Relaxed structures: Pmc21 ScAlN2(010) [wurtzite (10-10)] on Fd-3m Si(110)

4 cells of ScAlN2(010) on 3 of Si(110), with [100] along [1-1-2]; the film is strained by +0.1% and −4.7% in the plane and +2.5% along its normal. The learned potential PET-MAD placed the film on the substrate, for up to three pairs of terminations. DFT then relaxed up to 6 Å on each side of the interface, with the rest of the substrate held and the rest of the film rigid, and the same atoms of each slab alone.

The interface (32 Al, 6 H, 64 N, 32 Sc and 72 Si atoms), relaxed in r2SCAN+rVV10:
206
Lattice="3.8403 5.431 0 -7.6806 5.431 0 0 0 60.48" pbc="T T F"
H 0.008 2.223 7.141
H -5.749 4.58 7.141
H -1.909 4.58 7.141
H 1.932 4.58 7.141
H -3.832 7.654 7.141
H 0.008 7.654 7.141
Si 0.008 1.355 8.358
Si -5.753 5.451 8.357
Si -1.913 5.451 8.357
Si 1.927 5.451 8.357
Si -3.832 6.786 8.358
Si 0.008 6.786 8.358
Si -3.835 2.723 10.257
Si 0.006 2.723 10.257
Si -5.754 4.077 10.256
Si -1.914 4.077 10.256
Si 1.927 4.077 10.256
Si -3.835 8.154 10.257
Si 0.004 1.359 12.169
Si -5.758 5.435 12.171
Si -1.918 5.435 12.171
Si 1.922 5.435 12.171
Si -3.836 6.79 12.169
Si 0.004 6.79 12.169
Si -3.84 2.716 14.084
Si 0 2.716 14.084
Si -5.76 4.073 14.084
Si -1.92 4.073 14.084
Si 1.92 4.073 14.084
Si -3.84 8.146 14.084
Si 0 1.358 16.004
Si -5.76 5.431 16.004
Si -1.92 5.431 16.004
Si 1.92 5.431 16.004
Si -3.84 6.789 16.004
Si 0 6.789 16.004
Si -3.84 2.716 17.924
Si 0 2.716 17.924
Si -5.76 4.073 17.924
Si -1.92 4.073 17.924
Si 1.92 4.073 17.924
Si -3.84 8.146 17.924
Si 0 1.358 19.845
Si -5.76 5.431 19.845
Si -1.92 5.431 19.845
Si 1.92 5.431 19.845
Si -3.84 6.789 19.845
Si 0 6.789 19.845
Si -3.84 2.716 21.765
Si 0 2.716 21.765
Si -5.76 4.073 21.765
Si -1.92 4.073 21.765
Si 1.92 4.073 21.765
Si -3.84 8.146 21.765
Si 0 1.358 23.685
Si -5.76 5.431 23.685
Si -1.92 5.431 23.685
Si 1.92 5.431 23.685
Si -3.84 6.789 23.685
Si 0 6.789 23.685
Si 0 2.805 25.471
Si 1.969 4.009 25.497
Si -3.787 2.751 25.642
Si -1.915 9.445 25.642
Si -1.893 4.169 25.688
Si -3.825 8.05 25.687
Si 0.07 1.315 27.192
Si 1.959 5.481 27.253
Si -5.805 5.296 27.616
Si 0.147 6.895 27.621
Si -1.778 5.525 27.711
Si -3.873 6.651 27.691
Si 0.239 2.447 29.13
Si 2.049 4.265 29.17
Si -1.381 4.08 29.54
Si -4.127 7.936 29.645
Si -3.212 10.116 29.628
Si -3.268 2.682 29.656
Sc -1.075 0.766 31.185
N -1.088 4.675 31.285
Sc -2.957 6.056 31.269
N -4.699 7.467 31.342
Sc -1.226 8.872 31.349
Sc 0.798 3.508 31.381
N -6.725 4.791 31.417
N 0.929 7.395 31.353
Al -0.248 6.224 32.301
Al -6.003 6.329 32.319
Al -2.24 3.475 32.363
N -1.821 7.248 32.445
Al -4.118 9.024 32.391
N 0.115 1.927 32.485
N -3.756 4.606 32.451
N 2.056 4.695 32.503
N -1.817 3.264 34.145
N -5.633 6.008 34.122
N 0.094 5.988 34.121
N -3.697 8.696 34.15
Al -0.257 2.173 34.265
Al -4.1 4.896 34.253
Al 1.66 4.917 34.279
Al -2.167 7.577 34.251
N 0.943 3.375 35.227
N -2.897 6.069 35.224
N 2.867 6.085 35.238
N -0.978 8.793 35.213
Sc -1.124 4.817 35.273
Sc 0.786 7.535 35.275
Sc -4.957 7.551 35.275
Sc -3.026 10.266 35.268
Sc 0.799 3.465 37.372
N -0.98 4.726 37.424
Sc -3.041 6.181 37.372
Sc 2.719 6.181 37.372
N -4.82 7.442 37.424
N 0.94 7.442 37.424
Sc -1.121 8.896 37.372
N -2.9 10.157 37.424
Al -2.178 3.532 38.388
Al -6.018 6.247 38.388
Al -0.258 6.247 38.388
Al -4.098 8.963 38.388
N 0.115 1.912 38.506
N -3.726 4.628 38.506
N 2.035 4.627 38.506
N -1.806 7.343 38.506
N -1.804 3.272 40.193
N -5.644 5.987 40.193
N 0.116 5.987 40.193
N -3.724 8.703 40.193
Al -0.257 2.175 40.312
Al -4.097 4.89 40.312
Al 1.663 4.89 40.312
Al -2.177 7.606 40.312
N 0.939 3.372 41.276
Sc -1.119 4.823 41.327
N -2.901 6.087 41.276
N 2.86 6.087 41.276
Sc -4.959 7.539 41.327
Sc 0.802 7.539 41.327
N -0.981 8.803 41.276
Sc -3.039 10.254 41.327
Sc 0.799 3.465 43.435
Sc -3.041 6.181 43.435
Sc 2.719 6.181 43.435
Sc -1.121 8.896 43.435
N -0.98 4.726 43.487
N -4.82 7.442 43.487
N 0.94 7.442 43.487
N -2.9 10.157 43.487
Al -2.178 3.532 44.451
Al -6.018 6.247 44.451
Al -0.258 6.247 44.451
Al -4.098 8.963 44.451
N 0.115 1.912 44.569
N -3.726 4.628 44.569
N 2.035 4.627 44.569
N -1.806 7.343 44.569
N -1.804 3.272 46.256
N -5.644 5.987 46.256
N 0.116 5.987 46.256
N -3.724 8.703 46.256
Al -0.257 2.175 46.374
Al -4.097 4.89 46.374
Al 1.663 4.89 46.374
Al -2.177 7.606 46.374
N 0.939 3.372 47.339
N -2.901 6.087 47.339
N 2.86 6.087 47.339
N -0.981 8.803 47.339
Sc -1.119 4.823 47.39
Sc -4.959 7.539 47.39
Sc 0.802 7.539 47.39
Sc -3.039 10.254 47.39
Sc 0.805 3.469 49.491
N -0.98 4.731 49.539
Sc -3.035 6.185 49.491
Sc 2.725 6.185 49.491
N -4.821 7.447 49.539
N 0.94 7.447 49.539
Sc -1.115 8.9 49.491
N -2.901 10.162 49.539
Al -2.178 3.541 50.486
Al -6.019 6.256 50.486
Al -0.258 6.256 50.486
Al -4.099 8.972 50.486
N 0.114 1.92 50.608
N -3.726 4.635 50.608
N 2.035 4.635 50.608
N -1.806 7.351 50.608
N -1.801 3.274 52.3
N -5.641 5.989 52.3
N 0.119 5.989 52.3
N -3.721 8.705 52.3
Al -0.216 2.154 52.453
Al -4.056 4.869 52.453
Al 1.704 4.869 52.453
Al -2.136 7.585 52.453
N 0.984 3.341 53.354
Sc -1.119 4.828 53.372
N -2.856 6.057 53.354
N 2.904 6.057 53.354
Sc -4.96 7.543 53.372
Sc 0.801 7.543 53.372
N -0.936 8.772 53.354
Sc -3.039 10.259 53.372

The strained slab of Pmc21 ScAlN2(010) [wurtzite (10-10)] alone (32 Al, 64 N and 32 Sc atoms), relaxed in r2SCAN+rVV10:
128
Lattice="3.8403 5.431 0 -7.6806 5.431 0 0 0 35.84" pbc="T T F"
Sc 0.833 3.458 6.931
Sc -3.007 6.173 6.931
Sc 2.753 6.173 6.931
Sc -1.087 8.889 6.931
N -0.878 4.668 6.961
N -4.718 7.383 6.96
N 1.042 7.383 6.96
N -2.798 10.099 6.961
Al -2.094 3.491 7.847
Al -5.934 6.207 7.847
Al -0.174 6.206 7.847
Al -4.014 8.922 7.847
N 0.168 1.891 7.998
N -3.673 4.607 7.998
N 2.088 4.607 7.998
N -1.752 7.322 7.998
N -1.755 3.25 9.686
N -5.595 5.966 9.686
N 0.166 5.966 9.686
N -3.675 8.681 9.686
Al -0.212 2.159 9.816
Al -4.052 4.875 9.816
Al 1.708 4.874 9.816
Al -2.132 7.59 9.816
N 0.993 3.344 10.759
Sc -1.073 4.805 10.805
N -2.847 6.059 10.759
N 2.913 6.059 10.759
Sc -4.914 7.52 10.805
Sc 0.847 7.52 10.805
N -0.927 8.775 10.759
Sc -2.994 10.236 10.805
Sc 0.84 3.432 12.911
Sc -3 6.148 12.911
Sc 2.76 6.148 12.911
Sc -1.08 8.864 12.911
N -0.939 4.693 12.963
N -4.779 7.409 12.963
N 0.981 7.409 12.963
N -2.859 10.124 12.963
Al -2.137 3.499 13.927
Al -5.977 6.215 13.927
Al -0.217 6.214 13.927
Al -4.057 8.93 13.927
N 0.156 1.879 14.045
N -3.685 4.595 14.045
N 2.076 4.595 14.045
N -1.765 7.31 14.045
N -1.763 3.239 15.732
N -5.603 5.955 15.732
N 0.157 5.955 15.732
N -3.683 8.67 15.732
Al -0.216 2.142 15.851
Al -4.056 4.857 15.851
Al 1.704 4.857 15.851
Al -2.136 7.573 15.851
N 0.98 3.339 16.815
N -2.86 6.054 16.815
N 2.901 6.054 16.815
N -0.94 8.77 16.815
Sc -1.078 4.79 16.866
Sc -4.918 7.506 16.866
Sc 0.843 7.506 16.866
Sc -2.998 10.222 16.866
Sc 0.84 3.432 18.974
N -0.939 4.693 19.026
Sc -3 6.148 18.974
Sc 2.76 6.148 18.974
N -4.779 7.409 19.026
N 0.981 7.409 19.026
Sc -1.08 8.864 18.974
N -2.859 10.124 19.026
Al -2.137 3.499 19.99
Al -5.977 6.215 19.99
Al -0.217 6.214 19.99
Al -4.057 8.93 19.99
N 0.156 1.879 20.108
N -3.685 4.595 20.108
N 2.076 4.595 20.108
N -1.765 7.31 20.108
N -1.763 3.239 21.795
N -5.603 5.955 21.795
N 0.157 5.955 21.795
N -3.683 8.67 21.795
Al -0.216 2.142 21.913
Al -4.056 4.857 21.913
Al 1.704 4.857 21.913
Al -2.136 7.573 21.913
N 0.98 3.339 22.878
Sc -1.078 4.79 22.929
N -2.86 6.054 22.878
N 2.901 6.054 22.878
Sc -4.918 7.506 22.929
Sc 0.843 7.506 22.929
N -0.94 8.77 22.878
Sc -2.998 10.222 22.929
Sc 0.846 3.436 25.03
Sc -2.994 6.152 25.03
Sc 2.766 6.152 25.03
Sc -1.074 8.867 25.03
N -0.939 4.699 25.078
N -4.78 7.414 25.078
N 0.981 7.414 25.078
N -2.86 10.13 25.078
Al -2.137 3.508 26.025
Al -5.978 6.224 26.025
Al -0.217 6.224 26.025
Al -4.058 8.939 26.025
N 0.155 1.887 26.147
N -3.685 4.602 26.147
N 2.076 4.602 26.147
N -1.765 7.318 26.147
N -1.76 3.241 27.839
N -5.6 5.956 27.839
N 0.16 5.956 27.839
N -3.68 8.672 27.839
Al -0.175 2.121 27.992
Al -4.015 4.836 27.992
Al 1.745 4.836 27.992
Al -2.095 7.552 27.992
N 1.025 3.308 28.893
Sc -1.078 4.795 28.911
N -2.815 6.024 28.893
N 2.945 6.024 28.893
Sc -4.919 7.51 28.911
Sc 0.842 7.51 28.911
N -0.895 8.739 28.893
Sc -2.998 10.226 28.911
